Relaxed surfaces of MgBe31C16 (I-43m)

Miller indices refer to the conventional cell with roughly a = 8.7 Å. A slab's termination, or an adsorbate's site, needn't be the most stable one. Unless it was free, the lattice is the bulk crystal's, which may come from another functional.

A (110) slab (62 Be, 32 C and 2 Mg atoms), relaxed in r2SCAN+rVV10 with the first 48 atoms held:
96
Lattice="7.5576 0 0 -2.5192 7.1254 0 0 0 25.1314" pbc="T T F"
C 4.415 0.897 10.247
Be 6.242 0.931 10.189
C -0.626 4.462 10.247
Be 5.027 4.455 10.239
Be -1.203 6.195 10.189
Be 2.524 6.224 10.239
C 4.366 6.174 10.154
Be 2.538 0.885 10.268
Be -0.012 2.687 10.268
C 1.893 2.677 10.271
Be 3.779 2.672 10.258
Be 1.26 4.453 10.258
Mg 0 0 11.801
C 2.017 0 11.801
Be 3.816 0 11.801
Be 5.043 1.803 11.801
C -0.672 1.902 11.801
Be 1.316 1.861 11.801
Be -1.272 3.597 11.801
Be 2.519 3.563 11.801
C 4.395 3.565 11.801
C 1.896 5.332 11.801
Be 3.722 5.264 11.801
Be 0.019 5.356 11.801
Be 2.538 0.885 13.333
Be -0.012 2.687 13.333
C 1.893 2.677 13.331
Be 3.779 2.672 13.343
Be 1.26 4.453 13.343
C 4.415 0.897 13.354
Be 6.242 0.931 13.413
C -0.626 4.462 13.354
Be 5.027 4.455 13.362
Be -1.203 6.195 13.413
Be 2.524 6.224 13.362
C 4.366 6.174 13.448
Be 3.779 0 14.886
Be 1.247 1.764 14.856
Be 5.038 1.781 14.886
C 6.914 1.78 14.884
Be 2.507 3.546 14.878
C 4.412 3.549 14.888
Be -1.26 3.563 14.886
Be 0 5.344 14.886
C 1.876 5.343 14.888
Be 3.767 5.327 14.916
C -0.626 7.112 14.884
Be 5.027 7.109 14.894
Be 6.217 0.777 7.246
C 4.4 0.881 7.245
C -0.636 4.442 7.245
Be 5.105 4.543 7.245
Be -1.34 6.12 7.246
C 4.402 6.226 7.222
Be 2.582 6.327 7.245
Be 2.583 0.983 7.266
Be 3.692 2.56 7.253
C 1.88 2.659 7.262
Be 0.066 2.762 7.266
Be 1.183 4.334 7.253
Be 1.25 1.767 8.727
Be 5.024 1.791 8.691
C 6.921 1.777 8.667
C 4.403 3.547 8.659
Be 2.516 3.558 8.72
Be 6.288 3.556 8.71
Be 0.014 5.334 8.691
C 1.877 5.334 8.659
Be 3.764 5.323 8.689
C -0.631 7.117 8.667
Be 1.256 7.114 8.71
Be 5.03 7.114 8.705
Be 2.53 0.903 16.38
Be 6.291 0.878 16.411
C 1.865 2.637 16.405
Be 0.008 2.687 16.38
Be 5.069 4.438 16.428
Be -1.269 6.224 16.411
Be 2.494 6.258 16.428
C 4.408 0.904 16.458
Be 3.739 2.709 16.458
Be 1.307 4.428 16.458
C -0.617 4.458 16.458
C 4.401 6.223 16.478
Be 1.136 1.607 17.715
Be 3.668 5.187 17.785
C 1.873 0.01 17.871
Be 0.045 0.064 17.896
C -0.615 1.769 17.871
Be 5.139 1.897 17.862
Be 6.279 3.458 17.872
C 4.503 3.565 17.924
C 1.86 5.434 17.924
Be 0.075 5.477 17.862
Be 1.168 7.072 17.872
Mg 2.455 3.471 18.59

A (211) slab (93 Be, 48 C and 3 Mg atoms), relaxed in r2SCAN+rVV10 with the first 72 atoms held:
144
Lattice="7.5576 0 0 0 12.3415 0 0 0 25.8666" pbc="T T F"
Be 1.203 0 10.621
Be 5.057 0 10.713
C 6.935 0 10.689
Be 1.247 3.115 10.684
Be 5.038 3.085 10.701
C 6.914 3.087 10.7
Be 5.043 6.171 10.723
Be 1.247 9.226 10.684
Be 5.038 9.256 10.701
C 6.914 9.254 10.7
Be 1.316 6.171 10.781
C 6.885 6.171 10.822
C 1.847 1.647 11.532
C 1.847 10.694 11.532
Be 0.005 1.561 11.581
Be 3.835 1.612 11.552
C 1.893 4.641 11.597
Be 3.779 4.628 11.592
Be 7.546 4.638 11.607
C 1.893 7.701 11.597
Be 3.779 7.713 11.592
Be 7.546 7.703 11.607
Be 3.835 10.73 11.552
Be 0.005 10.78 11.581
Mg 2.519 0 12.483
C 4.537 0 12.483
Be 6.335 0 12.483
Be 2.507 3.094 12.466
C 4.412 3.083 12.469
Be 6.298 3.085 12.483
Be 2.519 6.171 12.483
C 4.395 6.171 12.485
Be 6.286 6.171 12.517
Be 2.507 9.248 12.466
C 4.412 9.258 12.469
Be 6.298 9.256 12.483
Be 5.057 1.532 13.367
Be 1.203 1.612 13.413
C 6.935 1.553 13.379
Be 1.26 4.628 13.373
Be 5.027 4.61 13.374
C 6.931 4.617 13.382
Be 1.26 7.713 13.373
Be 5.027 7.732 13.374
C 6.931 7.724 13.382
Be 1.203 10.73 13.413
Be 5.057 10.809 13.367
C 6.935 10.788 13.379
Be 3.767 3.055 14.247
Be 3.722 6.171 14.184
Be 3.767 9.286 14.247
Be 0.005 0 14.285
Be 3.835 0 14.344
Be 0 3.085 14.264
C 1.876 3.083 14.263
Be 0.019 6.171 14.276
C 1.896 6.171 14.252
Be 0 9.256 14.264
C 1.876 9.258 14.263
C 1.847 0 14.385
C 4.366 4.524 15.094
Be 2.524 4.61 15.144
Be 6.354 4.559 15.115
Be 2.524 7.732 15.144
C 4.366 7.818 15.094
Be 6.354 7.783 15.115
Be 2.507 1.532 15.17
C 4.412 1.53 15.16
Be 6.298 1.543 15.155
Be 2.507 10.809 15.17
C 4.412 10.811 15.16
Be 6.298 10.799 15.155
Be 2.961 0 7.303
C 4.575 0 7.297
Be 6.352 0 7.264
Be 5.21 1.43 8.067
C 6.978 1.515 8.114
Be 1.204 1.584 8.124
Be 1.204 10.758 8.124
C 6.978 10.826 8.114
Be 5.21 10.911 8.067
Mg 0.138 6.171 8.444
C 1.959 0 8.757
Be 7.556 0 8.908
Be 0.086 2.942 8.927
Be 0.086 9.399 8.927
Be 3.88 0 8.998
C 1.877 2.991 8.959
C 1.877 9.35 8.959
Be 3.649 3.153 9.099
C 2.01 6.171 9.064
Be 3.699 6.171 9.147
Be 3.649 9.189 9.099
Be 2.299 4.613 9.581
Be 2.299 7.729 9.581
Be 2.529 1.548 9.792
C 4.424 1.581 9.795
Be 6.316 1.552 9.826
C 4.451 4.613 9.827
C 4.451 7.729 9.827
Be 2.529 10.793 9.792
C 4.424 10.761 9.795
Be 6.316 10.789 9.826
Be 6.181 4.621 10.033
Be 6.181 7.721 10.033
C 6.925 0 15.952
Be 5.032 3.056 15.982
C 7.122 6.171 16.049
Be 5.032 9.285 15.982
Be 1.169 0 16.112
Be 5.122 0 16.131
Be 1.239 3.043 16.068
C 6.926 3.104 16.055
C 6.926 9.238 16.055
Be 1.239 9.298 16.068
Be 1.51 6.171 16.289
Mg 5.113 6.171 16.458
Be 0.194 4.67 16.745
Be 0.194 7.671 16.745
Be 3.634 4.313 16.8
Be 3.634 8.028 16.8
Be 3.79 1.51 16.938
Be 7.369 1.477 16.905
C 1.922 4.489 16.876
C 1.922 7.853 16.876
Be 3.79 10.832 16.938
Be 7.369 10.864 16.905
C 1.834 1.514 17.132
C 1.834 10.827 17.132
C 4.371 3.045 17.721
C 4.371 9.296 17.721
Be 2.613 0 17.771
Be 6.15 3.019 17.768
Be 2.579 3.093 17.769
Be 2.579 9.248 17.769
Be 6.15 9.322 17.768
C 4.368 0 17.874
Be 6.363 0 18.503
Be 0.83 1.649 18.57
Be 5.029 1.596 18.557
C 6.782 1.66 18.63
Be 0.83 10.693 18.57
Be 5.029 10.746 18.557
C 6.782 10.682 18.63

A (110) slab (124 Be, 64 C and 4 Mg atoms), relaxed in r2SCAN+rVV10:
192
Lattice="7.5576 0 0 -2.5192 14.2507 0 0 0 26.6615" pbc="T T F"
Mg 7.401 0.157 6.714
C -0.562 9.028 7.152
Be 0.133 10.636 7.22
C 4.358 12.348 7.222
C -0.617 14.089 7.15
Be 5.395 9.184 7.26
C 1.887 10.673 7.292
Be 3.642 10.723 7.257
Be 2.603 12.328 7.28
Be -1.419 12.54 7.282
Be 0.982 14.078 7.287
Be 1.193 8.946 7.409
Be -0.574 7.486 7.735
Be 1.492 1.063 8.329
C 4.439 9.709 8.607
C 1.899 13.434 8.618
C 6.915 0.946 8.737
C -0.689 6.137 8.709
C 1.96 8.027 8.744
Be 5.061 11.497 8.695
C -0.629 11.562 8.685
Be 1.23 11.574 8.73
Be 3.896 13.363 8.673
C 1.91 2.75 8.787
Be 3.693 2.81 8.803
Be 2.578 4.408 8.787
C 4.392 4.456 8.78
Be 6.18 4.484 8.776
Be 5.069 6.094 8.812
Be 3.688 8.093 8.841
Be -1.058 9.727 8.806
Be 2.481 9.786 8.75
Be -0.104 13.341 8.753
Be 5.176 0.819 8.857
Be 0.161 2.537 8.878
Be 1.065 6.519 8.864
Be 3.73 0.021 10.244
Be 0.085 0.058 10.186
Be 2.448 1.758 10.208
C 4.408 1.777 10.199
C -0.626 3.562 10.208
Be -0.003 5.327 10.208
C 1.855 5.39 10.186
Be 2.507 7.142 10.237
C 4.421 7.144 10.191
Be -1.172 7.195 10.173
Be 1.151 8.845 10.186
Be 5.091 8.891 10.24
Be 2.572 12.497 10.226
C 4.409 12.455 10.235
Be 6.309 1.81 10.251
Be 1.283 3.605 10.258
Be 5.024 3.571 10.274
Be 3.747 5.376 10.252
Be 0.001 10.69 10.32
C 1.905 10.721 10.261
Be 3.756 10.706 10.292
Be -1.283 12.485 10.251
C -0.607 14.247 10.275
C -0.653 8.95 10.352
Be 3.705 2.62 11.706
C 4.36 4.528 11.705
Be 6.364 4.503 11.725
Be 5.063 6.242 11.749
Be 1.352 11.634 11.73
C -0.671 11.655 11.708
Be 1.282 0.874 11.783
Be 5.058 0.857 11.794
C 6.948 0.891 11.787
Be 0.041 2.658 11.802
C 1.901 2.676 11.791
Be 2.533 4.465 11.801
C -0.622 6.223 11.774
Be 1.242 6.257 11.777
Be -0.032 8.029 11.797
C 1.892 8.01 11.794
Be 3.76 8.033 11.781
Be -1.329 9.761 11.764
Be 2.501 9.793 11.787
C 4.399 9.794 11.767
Be 5.052 11.59 11.785
Be 0.002 13.356 11.781
C 1.919 13.362 11.759
Be 3.819 13.369 11.768
Be 0.021 0.001 13.331
C 1.892 0.005 13.331
C 4.378 1.653 13.331
Be 6.366 1.705 13.331
Be 2.523 1.767 13.331
C -0.5 3.562 13.331
Be 1.298 3.559 13.331
Mg 5.035 3.553 13.331
Be 0.028 5.341 13.331
C 1.9 5.358 13.331
Be 3.749 5.427 13.331
Be 2.522 7.116 13.331
C 4.398 7.132 13.331
Be 6.292 7.093 13.331
C -0.683 8.793 13.331
Be 1.31 8.81 13.331
Be 5.032 8.873 13.331
Mg 0.022 10.687 13.331
C 2.025 10.703 13.331
Be 3.802 10.686 13.331
Be -1.295 12.547 13.331
Be 2.573 12.469 13.331
C 4.428 12.49 13.331
Be 1.258 14.224 13.331
Be 1.282 0.874 14.878
Be 5.058 0.857 14.867
C 6.948 0.891 14.874
Be 0.041 2.658 14.859
C 1.901 2.676 14.871
Be 2.533 4.465 14.86
Be 6.364 4.503 14.937
C -0.622 6.223 14.888
Be 5.063 6.242 14.913
Be 1.242 6.257 14.884
Be -0.032 8.029 14.864
C 1.892 8.01 14.868
Be 3.76 8.033 14.881
Be -1.329 9.761 14.898
Be 2.501 9.793 14.875
C 4.399 9.794 14.894
Be 1.352 11.634 14.931
Be 5.052 11.59 14.877
Be 0.002 13.356 14.881
C 1.919 13.362 14.902
Be 3.819 13.369 14.893
Be 3.705 2.62 14.956
C 4.36 4.528 14.956
C -0.671 11.655 14.953
C -0.653 8.95 16.31
Be 0.001 10.69 16.342
Be 3.73 0.021 16.418
Be 6.309 1.81 16.41
Be 1.283 3.605 16.404
Be 5.024 3.571 16.388
Be 3.747 5.376 16.41
Be 2.507 7.142 16.424
Be 5.091 8.891 16.422
C 1.905 10.721 16.4
Be 3.756 10.706 16.37
Be -1.283 12.485 16.41
Be 2.572 12.497 16.435
C 4.409 12.455 16.426
C -0.607 14.247 16.386
Be 0.085 0.058 16.476
Be 2.448 1.758 16.454
C 4.408 1.777 16.463
C -0.626 3.562 16.454
Be -0.003 5.327 16.453
C 1.855 5.39 16.476
C 4.421 7.144 16.471
Be -1.172 7.195 16.488
Be 1.151 8.845 16.475
Be 5.176 0.819 17.805
Be 0.161 2.537 17.784
Be 5.069 6.094 17.85
Be 1.065 6.519 17.798
Be 3.688 8.093 17.82
C 6.915 0.946 17.924
C 1.91 2.75 17.875
Be 3.693 2.81 17.859
Be 2.578 4.408 17.874
C 4.392 4.456 17.882
Be 6.18 4.484 17.885
C 1.96 8.027 17.917
Be -1.058 9.727 17.855
Be 2.481 9.786 17.911
Be 1.23 11.574 17.932
Be -0.104 13.341 17.908
C -0.689 6.137 17.953
Be 5.061 11.497 17.967
C -0.629 11.562 17.977
C 1.899 13.434 18.044
Be 3.896 13.363 17.989
C 4.439 9.709 18.054
Be 1.492 1.063 18.332
Be -0.574 7.486 18.927
Be 1.193 8.946 19.252
Be 5.395 9.184 19.402
Be 0.133 10.636 19.442
C 1.887 10.673 19.37
Be 3.642 10.723 19.404
Be 2.603 12.328 19.382
C 4.358 12.348 19.439
Be -1.419 12.54 19.379
Be 0.982 14.078 19.374
C -0.562 9.028 19.509
C -0.617 14.089 19.511
Mg 7.401 0.157 19.948
